Relaxed point defects in Ca3Ga4O9 (Cmm2)

Each is one defect in a periodic cell, named by the atoms that it adds and removes. Nearby atoms may have rearranged, and its site needn't be the most stable one. Unless it was free, the lattice is the bulk crystal's, which may come from another functional.

One interstitial Ga atom (Ca18Ga25O54, charge +3), loosely relaxed in r2SCAN:
97
Lattice="0 0 -10.6168 7.1735 -8.388 0 -7.1735 -8.388 0" pbc="T T T"
Ca 1.809 -13.203 -10.494
Ca -1.879 -3.594 -10.473
Ca -1.84 -13.353 -10.375
Ca 3.747 -8.46 -10.359
Ca 1.812 -3.505 -10.371
Ca -3.746 -8.371 -10.298
Ca 0.182 -6.73 -10.161
Ca -0.122 -10.048 -10.141
O 1.555 -8.418 -9.211
O -1.612 -8.467 -9.119
O 4.201 -10.729 -8.884
O 5.721 -8.426 -8.851
O -4.235 -6.046 -8.912
O -4.2 -10.687 -8.772
O -5.733 -8.384 -8.834
O 4.162 -6.078 -8.78
O -1.477 -11.652 -8.681
O 1.401 -11.659 -8.72
O -1.428 -5.14 -8.728
O 1.46 -5.134 -8.69
O -0.075 -14.163 -8.521
O 0.037 -2.599 -8.485
Ga -5.673 -6.763 -7.999
Ga 5.619 -10.005 -7.932
Ga -5.624 -9.932 -7.868
Ga 5.589 -6.864 -7.928
Ga -0.028 -12.363 -7.805
Ga 0.001 -4.418 -7.83
Ga 2.875 -11.174 -7.711
Ga -2.9 -5.618 -7.727
Ga -2.906 -11.226 -7.622
Ga 2.863 -5.622 -7.581
Ga 1.603 -8.368 -7.428
Ga -1.604 -8.385 -7.333
O 3.557 -12.601 -6.661
O -2.526 -6.979 -6.56
O 2.431 -9.828 -6.529
O 0 -8.418 -6.459
O 3.589 -4.202 -6.513
O 2.339 -6.95 -6.438
O -2.441 -9.92 -6.315
O -5.695 -6.779 -6.197
O 5.553 -9.968 -6.141
O -5.466 -9.808 -6.08
O 5.476 -6.985 -6.145
O -0.042 -12.155 -6.003
O 0.038 -4.583 -6.036
Ca 7.115 -8.432 -5.368
Ca 1.834 -13.206 -5.18
Ca -4.044 -7.927 -5.179
Ca -1.882 -3.611 -5.171
Ca -1.814 -13.431 -5.13
Ca 3.821 -8.391 -5.065
Ca 1.788 -3.482 -5.117
Ca 0.711 -10.062 -5.011
Ca 0.319 -6.672 -4.9
Ga -2.377 -10.223 -4.492
O -1.753 -8.638 -3.872
O 1.674 -8.359 -3.862
O 4.224 -10.767 -3.562
O -5.731 -8.338 -3.554
O -4.237 -6.043 -3.612
O -4.01 -10.656 -3.543
O 5.734 -8.411 -3.522
O 4.207 -6.083 -3.484
O -1.603 -11.613 -3.441
O 1.441 -11.643 -3.423
O -1.398 -5.181 -3.415
O 1.504 -5.094 -3.41
O -0.059 -14.136 -3.239
O 0.1 -2.603 -3.242
Ga -5.588 -9.903 -2.654
Ga -0.037 -12.33 -2.573
Ga 5.654 -10.016 -2.645
Ga 5.616 -6.852 -2.566
Ga -5.653 -6.752 -2.613
Ga 0.031 -4.424 -2.516
Ga -2.884 -5.636 -2.404
Ga 2.914 -11.182 -2.343
Ga 2.865 -5.694 -2.3
Ga -2.952 -11.246 -2.039
Ga -1.654 -8.445 -2.014
Ga 1.628 -8.425 -2.049
O -2.602 -7.054 -1.305
O -3.6 -4.248 -1.345
O 2.43 -9.867 -1.194
O -0.021 -8.365 -1.237
O 3.535 -4.294 -1.185
O 2.372 -6.982 -1.128
O -2.32 -9.9 -1.05
O 5.613 -9.989 -0.86
O -5.365 -9.918 -0.891
O -0.121 -12.19 -0.794
O 5.511 -6.959 -0.79
O -5.656 -6.839 -0.838
O 0.023 -4.59 -0.727
Ca 0.004 -0.058 -0.056

One interstitial Ga atom (Ca18Ga25O54, charge +1), loosely relaxed in r2SCAN:
97
Lattice="0 0 -10.6168 7.1735 -8.388 0 -7.1735 -8.388 0" pbc="T T T"
Ca -3.905 -8.013 -10.451
Ca -1.818 -3.546 -10.469
Ca -1.799 -13.266 -10.406
Ca 1.911 -13.275 -10.419
Ca 3.797 -8.275 -10.392
Ca 1.881 -3.526 -10.436
Ca 0.695 -10.126 -10.303
Ca 0.12 -6.712 -10.269
Ga -2.202 -10.383 -10.11
O -1.815 -8.678 -9.218
O 1.644 -8.359 -9.216
O -5.71 -8.381 -8.855
O -4.175 -6.109 -8.861
O 4.244 -10.806 -8.834
O -4.069 -10.726 -8.804
O 5.72 -8.411 -8.83
O 4.198 -6.122 -8.84
O -1.4 -5.203 -8.767
O 1.474 -11.705 -8.666
O 1.48 -5.14 -8.746
O 0.031 -14.211 -8.484
O 0.052 -2.62 -8.545
O -1.533 -11.855 -8.449
Ga -5.579 -9.964 -7.962
Ga 5.651 -10.001 -7.933
Ga -5.591 -6.827 -7.881
Ga 5.633 -6.83 -7.9
Ga 0.022 -4.445 -7.863
Ga 0.041 -12.421 -7.73
Ga -2.829 -5.661 -7.675
Ga 2.935 -11.206 -7.615
Ga 2.871 -5.688 -7.641
Ga -2.942 -11.263 -7.399
Ga -1.663 -8.523 -7.384
Ga 1.631 -8.436 -7.404
O -0.016 -8.452 -6.595
O -2.484 -7.067 -6.586
O -3.547 -4.262 -6.615
O 2.473 -9.845 -6.514
O 2.378 -6.997 -6.484
O 3.492 -4.304 -6.492
O -2.378 -9.91 -6.341
O -5.478 -9.905 -6.179
O 5.59 -9.917 -6.148
O -5.535 -6.878 -6.1
O 5.544 -6.892 -6.115
O -0.04 -4.601 -6.076
O 0.043 -12.235 -5.942
Ca 0.023 -0.026 -5.351
Ca -1.848 -13.278 -5.076
Ca 1.906 -13.246 -5.109
Ca 3.752 -8.404 -5.056
Ca -1.856 -3.525 -5.149
Ca 1.771 -3.528 -5.122
Ca -3.72 -8.382 -5.017
Ca 0.076 -6.757 -4.907
Ca -0.053 -10.041 -4.822
O 1.565 -8.415 -3.924
O -1.515 -8.29 -3.918
O 4.2 -10.686 -3.558
O -4.25 -10.804 -3.539
O -5.69 -8.399 -3.521
O 5.751 -8.389 -3.528
O -4.182 -6.064 -3.503
O 4.174 -6.101 -3.522
O 1.416 -5.17 -3.45
O 1.453 -11.643 -3.399
O -1.453 -5.066 -3.436
O -1.44 -11.61 -3.319
O -0.021 -14.174 -3.199
O 0.011 -2.587 -3.222
Ga -5.591 -9.969 -2.579
Ga 5.633 -9.971 -2.618
Ga -5.637 -6.803 -2.641
Ga 5.606 -6.82 -2.61
Ga 0.024 -12.366 -2.494
Ga 0.011 -4.4 -2.547
Ga 2.894 -11.133 -2.357
Ga 2.848 -5.609 -2.353
Ga -2.918 -11.126 -2.316
Ga -2.858 -5.545 -2.345
Ga 1.571 -8.372 -2.133
Ga -1.635 -8.259 -2.122
O -2.885 -9.476 -1.441
O 3.582 -12.538 -1.293
O 3.577 -4.207 -1.313
O 2.437 -9.784 -1.202
O -0.045 -8.517 -1.21
O 2.304 -6.926 -1.192
O -2.288 -6.786 -1.135
O -5.644 -9.915 -0.789
O 5.508 -9.901 -0.833
O 5.509 -6.886 -0.823
O -5.59 -6.845 -0.847
O 0.057 -4.564 -0.754
O 0.135 -12.259 -0.702
Ca 7.133 -8.411 -0.044

One interstitial Ga atom (Ca18Ga25O54, charge +2, atomic moments summing to 0.7 μB), loosely relaxed in r2SCAN:
97
Lattice="0 0 -10.6168 7.1735 -8.388 0 -7.1735 -8.388 0" pbc="T T T"
Ca 1.858 -13.216 -10.467
Ca -1.875 -3.561 -10.468
Ca -1.839 -13.329 -10.371
Ca 3.742 -8.425 -10.354
Ca 1.781 -3.515 -10.393
Ca -3.744 -8.372 -10.317
Ca 0.112 -6.755 -10.182
Ca -0.117 -10.048 -10.13
O -1.566 -8.354 -9.168
O 1.554 -8.416 -9.217
O 4.19 -10.713 -8.873
O -4.226 -6.044 -8.875
O -4.231 -10.709 -8.823
O -5.724 -8.381 -8.834
O 5.73 -8.413 -8.841
O 4.159 -6.105 -8.807
O 1.41 -11.654 -8.712
O -1.474 -11.632 -8.673
O 1.433 -5.15 -8.722
O -1.449 -5.095 -8.732
O -0.069 -14.166 -8.51
O 0.018 -2.592 -8.51
Ga -5.67 -6.771 -7.982
Ga 5.616 -9.994 -7.928
Ga -5.627 -9.942 -7.885
Ga 5.586 -6.851 -7.915
Ga -0.024 -12.361 -7.805
Ga 0.001 -4.408 -7.841
Ga 2.866 -11.149 -7.689
Ga -2.901 -5.57 -7.7
Ga -2.923 -11.17 -7.64
Ga 2.852 -5.617 -7.623
Ga 1.587 -8.365 -7.43
Ga -1.621 -8.308 -7.371
O 3.549 -12.565 -6.631
O 3.574 -4.198 -6.582
O 2.418 -9.808 -6.511
O -2.631 -9.706 -6.504
O -0.017 -8.427 -6.478
O -2.446 -6.873 -6.51
O 2.33 -6.934 -6.462
O -5.654 -6.808 -6.184
O 5.533 -9.941 -6.139
O -5.543 -9.841 -6.094
O 5.484 -6.935 -6.129
O 0.011 -12.189 -6.006
O 0.055 -4.564 -6.046
Ca 7.12 -8.417 -5.361
Ca -3.974 -7.988 -5.18
Ca -1.861 -3.589 -5.17
Ca -1.834 -13.342 -5.105
Ca 1.848 -13.238 -5.148
Ca 3.808 -8.351 -5.067
Ca 1.84 -3.486 -5.12
Ca 0.662 -10.075 -4.991
Ca 0.274 -6.673 -4.921
Ga -2.325 -10.373 -4.621
O -1.802 -8.729 -3.891
O 1.661 -8.356 -3.875
O 4.235 -10.779 -3.552
O -5.718 -8.362 -3.557
O -4.208 -6.073 -3.598
O -4.036 -10.694 -3.497
O 5.73 -8.412 -3.519
O 4.195 -6.11 -3.495
O 1.453 -11.667 -3.391
O -1.391 -5.195 -3.445
O 1.5 -5.108 -3.42
O -0.019 -14.174 -3.212
O -1.57 -11.73 -3.247
O 0.076 -2.61 -3.242
Ga 5.654 -10.01 -2.632
Ga -5.583 -9.93 -2.65
Ga -5.621 -6.789 -2.604
Ga 5.624 -6.844 -2.574
Ga 0.004 -12.377 -2.487
Ga 0.026 -4.431 -2.535
Ga -2.854 -5.656 -2.401
Ga 2.927 -11.194 -2.333
Ga 2.865 -5.692 -2.301
Ga -1.666 -8.51 -2.052
Ga 1.626 -8.433 -2.06
Ga -2.954 -11.257 -2.031
O -0.028 -8.423 -1.262
O -2.549 -7.075 -1.312
O -3.569 -4.259 -1.34
O 2.468 -9.855 -1.202
O 3.508 -4.307 -1.159
O 2.358 -6.988 -1.138
O -2.353 -9.909 -1.007
O -5.43 -9.908 -0.873
O 5.607 -9.959 -0.848
O -5.603 -6.854 -0.825
O 5.521 -6.934 -0.795
O -0.035 -12.217 -0.702
O -0.014 -4.597 -0.747
Ca 0.009 -0.041 -0.052

O in place of one Ca atom (Ca17Ga24O55, charge -2), loosely relaxed in r2SCAN:
96
Lattice="0 0 -10.6168 7.1735 -8.388 0 -7.1735 -8.388 0" pbc="T T T"
Ca -1.637 -13.346 -10.396
Ca 3.711 -8.389 -10.393
Ca -1.914 -3.624 -10.447
Ca 1.909 -3.456 -10.417
Ca -3.631 -8.311 -10.198
Ca 0.127 -6.725 -10.167
Ca 0.112 -10.056 -10.113
O -1.478 -8.412 -9.176
O 1.632 -8.318 -9.168
O 4.278 -10.799 -8.824
O -4.15 -10.603 -8.813
O -5.821 -8.359 -8.812
O 5.635 -8.402 -8.803
O -4.057 -6.27 -8.834
O 4.224 -6.047 -8.788
O -1.453 -11.678 -8.679
O -1.37 -5.144 -8.699
O 1.497 -5.067 -8.711
O 1.388 -11.491 -8.633
O 0.059 -2.577 -8.484
O -0.041 -14.191 -8.397
Ga -5.597 -6.737 -7.969
Ga 5.64 -9.99 -7.894
Ga -5.596 -9.915 -7.881
Ga 0.019 -12.359 -7.813
Ga 5.603 -6.839 -7.847
Ga 0.044 -4.383 -7.806
Ga 2.91 -11.191 -7.679
Ga -2.819 -5.663 -7.652
Ga -2.861 -11.152 -7.612
Ga 2.89 -5.605 -7.615
Ga -1.506 -8.413 -7.369
Ga 1.705 -8.412 -7.361
O -3.58 -12.566 -6.575
O 2.701 -9.761 -6.555
O -3.579 -4.239 -6.626
O -2.391 -9.802 -6.476
O 0.095 -8.53 -6.477
O -2.24 -6.933 -6.464
O 2.391 -6.914 -6.449
O -5.488 -6.851 -6.155
O -5.436 -9.875 -6.096
O 5.713 -9.949 -6.108
O 5.528 -6.969 -6.065
O -0.004 -12.209 -6.013
O 0.04 -4.546 -6.014
Ca -7.085 -8.402 -5.312
Ca -1.844 -13.301 -5.092
Ca 1.838 -13.208 -5.141
Ca -3.649 -8.31 -5.082
Ca -1.855 -3.541 -5.129
Ca 1.89 -3.513 -5.056
Ca 3.779 -8.4 -4.973
Ca 0.068 -6.766 -4.858
Ca -0.114 -10.095 -4.73
O 1.549 -8.45 -3.883
O -1.542 -8.337 -3.892
O 4.205 -10.628 -3.559
O -4.17 -6.033 -3.572
O -1.4 -11.747 -3.51
O -5.518 -8.441 -3.49
O 5.852 -8.433 -3.486
O 4.165 -6.156 -3.503
O -0.042 -14.243 -3.39
O -4.117 -11.011 -3.367
O 1.456 -5.202 -3.397
O -1.395 -5.122 -3.436
O 1.439 -11.716 -3.32
O 0.101 -2.598 -3.148
Ga -5.647 -6.773 -2.773
Ga 5.687 -10.023 -2.586
Ga 5.631 -6.846 -2.611
Ga -5.368 -10.005 -2.505
Ga 0.046 -4.419 -2.509
Ga 0.008 -12.447 -2.378
Ga -2.854 -5.558 -2.356
Ga 2.894 -11.141 -2.319
Ga 2.89 -5.615 -2.27
Ga -2.604 -11.261 -2.136
Ga 1.529 -8.4 -2.08
Ga -1.709 -8.33 -2.084
O -2.879 -9.581 -1.396
O -3.402 -4.092 -1.418
O 2.361 -9.815 -1.177
O -0.093 -8.412 -1.188
O 2.306 -6.959 -1.162
O -2.463 -6.875 -1.173
O 3.621 -4.276 -1.171
O 1.206 -14.981 -0.966
O -0.899 -11.561 -0.993
O 0.586 -13.599 -0.837
O 5.51 -9.946 -0.802
O 5.408 -6.98 -0.839
O -5.64 -9.796 -0.747
O 0.059 -4.556 -0.709
Ca 7.07 -8.412 -0.005

O in place of one Ca atom (Ca17Ga24O55, charge -4), loosely relaxed in r2SCAN:
96
Lattice="0 0 -10.6168 7.1735 -8.388 0 -7.1735 -8.388 0" pbc="T T T"
Ca -1.458 -13.37 -10.509
Ca 1.965 -3.638 -10.47
Ca 3.767 -8.42 -10.447
Ca -1.885 -3.598 -10.419
Ca 0.042 -6.726 -10.153
Ca 0.142 -10.051 -10.107
Ca -3.583 -8.034 -10.143
O 1.636 -8.338 -9.171
O -1.447 -8.368 -9.144
O 4.26 -10.781 -8.783
O -4.199 -10.722 -8.825
O -5.754 -8.375 -8.843
O 5.675 -8.409 -8.849
O -4.084 -6.148 -8.814
O 4.237 -5.978 -8.84
O -1.437 -11.675 -8.706
O 1.464 -5.125 -8.677
O 1.4 -11.508 -8.644
O -1.402 -5.126 -8.634
O -0.036 -14.181 -8.464
O 0.025 -2.574 -8.456
Ga -5.612 -6.743 -7.997
Ga 5.629 -9.96 -7.862
Ga -5.592 -9.939 -7.904
Ga 5.596 -6.828 -7.92
Ga 0.023 -12.362 -7.822
Ga 0.044 -4.382 -7.769
Ga -2.865 -11.175 -7.637
Ga 2.892 -11.192 -7.634
Ga -2.858 -5.618 -7.574
Ga 2.915 -5.579 -7.605
Ga 1.689 -8.389 -7.363
Ga -1.529 -8.383 -7.339
O 3.558 -12.605 -6.552
O -3.596 -12.544 -6.55
O -2.415 -9.801 -6.516
O 2.598 -9.777 -6.518
O 0.079 -8.454 -6.453
O 2.464 -6.937 -6.477
O -2.307 -6.936 -6.429
O -5.483 -6.842 -6.202
O 5.644 -9.906 -6.083
O -5.473 -9.818 -6.123
O 5.523 -6.954 -6.142
O -0.007 -12.2 -6.032
O 0.059 -4.54 -5.983
Ca -7.08 -8.316 -5.23
Ca -1.836 -13.324 -5.101
Ca 1.758 -13.297 -5.039
Ca -3.733 -8.369 -5.029
Ca 3.79 -8.432 -4.973
Ca -1.828 -3.523 -5.041
Ca 1.788 -3.304 -4.86
Ca 0.034 -6.717 -4.789
Ca -0.078 -10.081 -4.732
O 1.512 -8.388 -3.861
O -1.57 -8.37 -3.842
O -0.083 -14.316 -3.634
O 4.098 -10.602 -3.57
O -1.425 -11.725 -3.55
O 5.758 -8.462 -3.511
O -5.555 -8.284 -3.524
O 4.172 -6.19 -3.535
O 1.384 -11.602 -3.364
O -4.064 -10.676 -3.355
O -4.233 -5.95 -3.413
O -1.367 -5.249 -3.412
O -0.224 -2.757 -3.431
O 1.482 -5.116 -3.348
Ga 5.699 -6.84 -2.671
Ga 5.655 -10.058 -2.62
Ga 0.022 -4.351 -2.48
Ga 1.462 -15.01 -2.423
Ga -0.022 -12.379 -2.404
Ga 2.858 -11.163 -2.312
Ga -2.833 -5.555 -2.312
Ga 2.922 -5.644 -2.303
Ga -2.625 -11.2 -2.176
Ga -4.918 -9.42 -2.152
Ga 1.53 -8.414 -2.059
Ga -1.711 -8.295 -2.039
O -3.366 -4.061 -1.393
O 0.625 -13.686 -1.27
O -3.466 -12.691 -1.25
O -2.992 -9.491 -1.337
O -0.092 -8.433 -1.164
O 2.357 -6.982 -1.174
O 2.314 -9.845 -1.146
O -2.289 -6.793 -1.076
O -0.964 -11.425 -1.036
O -5.234 -7.761 -1.033
O 1.2 -1.97 -0.989
O 5.51 -7.035 -0.883
O 5.41 -9.956 -0.832
O 0.004 -4.658 -0.692
Ca 0.002 -0.216 -0.089

O in place of one Ca atom (Ca17Ga24O55, charge -1, atomic moments summing to 0.8 μB), loosely relaxed in r2SCAN:
96
Lattice="0 0 -10.6168 7.1735 -8.388 0 -7.1735 -8.388 0" pbc="T T T"
Ca 7.085 -8.488 -10.582
Ca -1.8 -13.297 -10.371
Ca -1.986 -3.643 -10.437
Ca 1.851 -3.459 -10.413
Ca 3.699 -8.446 -10.322
Ca -3.643 -8.341 -10.22
Ca 0.051 -10.073 -10.142
Ca 0.08 -6.74 -10.096
O -1.501 -8.374 -9.172
O 1.619 -8.338 -9.162
O 4.218 -10.716 -8.853
O -4.078 -6.224 -8.864
O -4.183 -10.642 -8.817
O -5.781 -8.36 -8.826
O 5.667 -8.395 -8.782
O 4.181 -6.081 -8.789
O -1.477 -11.668 -8.691
O 1.369 -11.499 -8.66
O -1.398 -5.129 -8.689
O 1.47 -5.076 -8.704
O 0.034 -2.564 -8.488
O -0.07 -14.184 -8.424
Ga -5.607 -6.719 -7.998
Ga 5.618 -9.994 -7.899
Ga -5.604 -9.912 -7.882
Ga 0.004 -12.359 -7.836
Ga 5.592 -6.821 -7.849
Ga 0.022 -4.375 -7.806
Ga 2.872 -11.167 -7.693
Ga -2.853 -5.656 -7.651
Ga -2.877 -11.151 -7.621
Ga 2.867 -5.613 -7.607
Ga -1.558 -8.384 -7.368
Ga 1.667 -8.404 -7.356
O -3.594 -12.568 -6.578
O -3.565 -4.2 -6.649
O -2.407 -9.805 -6.485
O 2.568 -9.802 -6.51
O 0.048 -8.445 -6.479
O -2.323 -6.933 -6.453
O 2.398 -6.931 -6.442
O -5.543 -6.838 -6.179
O -5.487 -9.878 -6.097
O 5.627 -9.927 -6.112
O 5.507 -6.925 -6.062
O -0.017 -12.206 -6.026
O 0.035 -4.539 -6.014
Ca -7.144 -8.388 -5.356
Ca 1.874 -13.191 -5.211
Ca -1.86 -13.258 -5.119
Ca -3.676 -8.37 -5.07
Ca -1.858 -3.534 -5.134
Ca 1.88 -3.515 -5.091
Ca 3.757 -8.416 -5.008
Ca -0.065 -10.055 -4.799
Ca 0.04 -6.752 -4.835
O -1.556 -8.377 -3.881
O 1.562 -8.402 -3.883
O 4.186 -10.64 -3.572
O -4.16 -6.04 -3.626
O -1.443 -11.662 -3.474
O -5.643 -8.422 -3.536
O 5.796 -8.398 -3.479
O 4.215 -6.057 -3.476
O -1.385 -5.145 -3.45
O 1.458 -11.693 -3.404
O -4.159 -10.804 -3.447
O 1.463 -5.135 -3.379
O -0.002 -14.179 -3.174
O 0.032 -2.593 -3.157
Ga -5.607 -6.772 -2.81
Ga -5.554 -9.992 -2.573
Ga 5.619 -9.995 -2.585
Ga 5.62 -6.824 -2.568
Ga 0.006 -12.344 -2.487
Ga 0.015 -4.416 -2.492
Ga -2.849 -5.594 -2.393
Ga 2.885 -11.158 -2.335
Ga 2.883 -5.603 -2.281
Ga -2.772 -11.205 -2.249
Ga -1.65 -8.368 -2.071
Ga 1.585 -8.385 -2.077
O -3.427 -4.135 -1.449
O 2.381 -9.828 -1.191
O -2.578 -9.724 -1.209
O -0.031 -8.338 -1.181
O 2.449 -6.982 -1.174
O -2.527 -6.945 -1.226
O 3.581 -4.204 -1.223
O -0.534 -11.859 -0.865
O -5.581 -6.831 -0.904
O 5.506 -9.955 -0.795
O -5.582 -9.802 -0.795
O 5.614 -6.92 -0.785
O 0.008 -4.564 -0.697
O 1.322 -13.938 -0.525

O in place of one Ca atom (Ca17Ga24O55, charge -3, atomic moments summing to 0.9 μB), loosely relaxed in r2SCAN:
96
Lattice="0 0 -10.6168 7.1735 -8.388 0 -7.1735 -8.388 0" pbc="T T T"
Ca -1.499 -13.376 -10.463
Ca 3.728 -8.415 -10.423
Ca -1.888 -3.584 -10.418
Ca 1.982 -3.632 -10.428
Ca 0.067 -6.725 -10.165
Ca 0.152 -10.064 -10.108
Ca -3.55 -8.069 -10.108
O -1.428 -8.372 -9.157
O 1.634 -8.333 -9.172
O 4.252 -10.766 -8.796
O -4.198 -10.681 -8.838
O -5.778 -8.357 -8.843
O 5.639 -8.39 -8.827
O -4.076 -6.166 -8.818
O 4.223 -5.973 -8.819
O -1.447 -11.671 -8.699
O -1.394 -5.124 -8.66
O 1.464 -5.107 -8.685
O 1.395 -11.512 -8.642
O -0.048 -14.178 -8.454
O 0.022 -2.563 -8.468
Ga -5.613 -6.727 -7.993
Ga 5.619 -9.958 -7.863
Ga -5.605 -9.919 -7.906
Ga 5.583 -6.815 -7.889
Ga 0.015 -12.355 -7.812
Ga 0.035 -4.37 -7.778
Ga -2.877 -11.167 -7.637
Ga 2.892 -11.194 -7.642
Ga -2.843 -5.617 -7.591
Ga 2.895 -5.58 -7.591
Ga -1.51 -8.394 -7.35
Ga 1.692 -8.401 -7.362
O -3.615 -12.534 -6.551
O -3.598 -4.217 -6.565
O -2.432 -9.787 -6.527
O 2.616 -9.778 -6.521
O 0.085 -8.487 -6.453
O -2.277 -6.932 -6.451
O 2.438 -6.936 -6.468
O -5.483 -6.834 -6.197
O 5.656 -9.901 -6.084
O -5.469 -9.815 -6.125
O 5.517 -6.949 -6.114
O -0.008 -12.204 -6.021
O 0.053 -4.531 -5.992
Ca -7.085 -8.326 -5.251
Ca -1.851 -13.311 -5.099
Ca 1.781 -13.276 -5.055
Ca -3.717 -8.326 -5.094
Ca 3.786 -8.43 -4.971
Ca -1.825 -3.509 -5.048
Ca 1.789 -3.328 -4.895
Ca 0.045 -6.733 -4.822
Ca -0.069 -10.095 -4.716
O -1.584 -8.377 -3.86
O 1.513 -8.405 -3.862
O -0.095 -14.294 -3.583
O 4.11 -10.595 -3.567
O -1.405 -11.741 -3.531
O 5.782 -8.453 -3.502
O -5.533 -8.29 -3.536
O 4.148 -6.179 -3.529
O -4.241 -5.972 -3.416
O -1.388 -5.258 -3.435
O 1.469 -5.145 -3.372
O -0.184 -2.745 -3.379
O 1.391 -11.638 -3.342
O -4.07 -10.764 -3.344
Ga 5.657 -6.839 -2.666
Ga 5.657 -10.051 -2.615
Ga 1.453 -15.039 -2.461
Ga 0.003 -4.397 -2.52
Ga 0.001 -12.461 -2.398
Ga 2.863 -11.159 -2.313
Ga -2.846 -5.554 -2.32
Ga 2.896 -5.642 -2.293
Ga -2.597 -11.243 -2.164
Ga -4.833 -9.438 -2.249
Ga 1.526 -8.416 -2.062
Ga -1.705 -8.292 -2.061
O -2.988 -9.513 -1.366
O -3.348 -4.053 -1.403
O 0.697 -13.768 -1.228
O -0.101 -8.454 -1.172
O 2.312 -6.967 -1.16
O 3.675 -4.298 -1.227
O 2.331 -9.836 -1.15
O -2.311 -6.806 -1.092
O -0.938 -11.506 -1.024
O -5.254 -7.834 -1.023
O 5.455 -7.004 -0.879
O 1.245 -1.788 -0.938
O 5.469 -9.941 -0.822
O 0.05 -4.566 -0.712
Ca 7.085 -8.476 -0.042

O in place of one Ga atom (Ca18Ga23O55, charge +1, atomic moments summing to 1.7 μB), loosely relaxed in r2SCAN:
96
Lattice="0 0 -10.6168 7.1735 -8.388 0 -7.1735 -8.388 0" pbc="T T T"
Ca 1.907 -13.328 -10.406
Ca -1.838 -13.227 -10.433
Ca -3.937 -8.39 -10.437
Ca 3.776 -8.391 -10.443
Ca -1.835 -3.554 -10.435
Ca 1.906 -3.45 -10.406
Ca 0.333 -10.126 -10.235
Ca 0.337 -6.654 -10.239
O 1.695 -8.389 -9.28
O 4.22 -10.761 -8.839
O -4.126 -10.593 -8.798
O -5.811 -8.389 -8.82
O -1.172 -8.397 -8.827
O 5.655 -8.39 -8.843
O -4.126 -6.186 -8.797
O 4.218 -6.022 -8.838
O 1.479 -11.697 -8.725
O -1.414 -11.614 -8.708
O -1.412 -5.167 -8.71
O 1.48 -5.084 -8.729
O 0.019 -14.185 -8.501
O 0.02 -2.595 -8.504
Ga -5.615 -9.955 -7.889
Ga 5.619 -9.97 -7.92
Ga -5.615 -6.824 -7.888
Ga 5.618 -6.811 -7.919
Ga 0.01 -12.367 -7.818
Ga 0.013 -4.413 -7.82
Ga 2.895 -11.173 -7.642
Ga -2.828 -11.141 -7.609
Ga -2.827 -5.636 -7.611
Ga 2.893 -5.606 -7.642
O -1.36 -8.386 -7.497
Ga 1.661 -8.389 -7.494
O -0.118 -8.398 -6.703
O -3.586 -4.196 -6.604
O 3.587 -4.196 -6.604
O 2.367 -9.809 -6.543
O 2.355 -6.965 -6.539
O -2.333 -10.074 -6.191
O -2.327 -6.701 -6.192
O -5.506 -9.889 -6.108
O 5.531 -9.897 -6.133
O -5.504 -6.89 -6.107
O 5.527 -6.884 -6.132
O 0 -12.228 -6.025
O 0 -4.552 -6.027
Ca -0.001 -0.002 -5.338
Ca -1.864 -13.26 -5.122
Ca 1.864 -13.241 -5.128
Ca -3.707 -8.389 -5.054
Ca 3.698 -8.388 -5.06
Ca -1.862 -3.519 -5.123
Ca 1.865 -3.538 -5.129
Ca -0.159 -10.066 -4.823
Ca -0.149 -6.716 -4.826
O 1.454 -8.392 -3.934
O -1.615 -8.39 -3.83
O -4.218 -10.754 -3.501
O 4.163 -10.707 -3.535
O -5.698 -8.39 -3.53
O 5.699 -8.39 -3.527
O 4.162 -6.073 -3.536
O -4.216 -6.03 -3.504
O -1.453 -11.663 -3.364
O 1.426 -11.666 -3.413
O -1.452 -5.117 -3.366
O 1.426 -5.116 -3.415
O -0.022 -14.198 -3.193
O -0.022 -2.582 -3.194
Ga -5.633 -9.966 -2.612
Ga 5.588 -9.969 -2.614
Ga -5.632 -6.813 -2.613
Ga 5.588 -6.81 -2.614
Ga 0.008 -12.393 -2.504
Ga 0.009 -4.387 -2.507
Ga -2.891 -11.163 -2.303
Ga 2.852 -11.175 -2.335
Ga -2.89 -5.619 -2.306
Ga 2.851 -5.607 -2.334
Ga 1.525 -8.392 -2.132
Ga -1.668 -8.391 -2.02
O 3.579 -12.574 -1.274
O 3.578 -4.209 -1.272
O 2.332 -9.831 -1.206
O 2.33 -6.952 -1.208
O -2.51 -9.812 -1.141
O -0.049 -8.391 -1.136
O -2.512 -6.969 -1.143
O -5.585 -9.865 -0.818
O 5.493 -9.909 -0.826
O -5.586 -6.913 -0.819
O 5.492 -6.872 -0.826
O 0.073 -12.247 -0.709
O 0.076 -4.533 -0.712
Ca 7.1 -8.39 -0.041
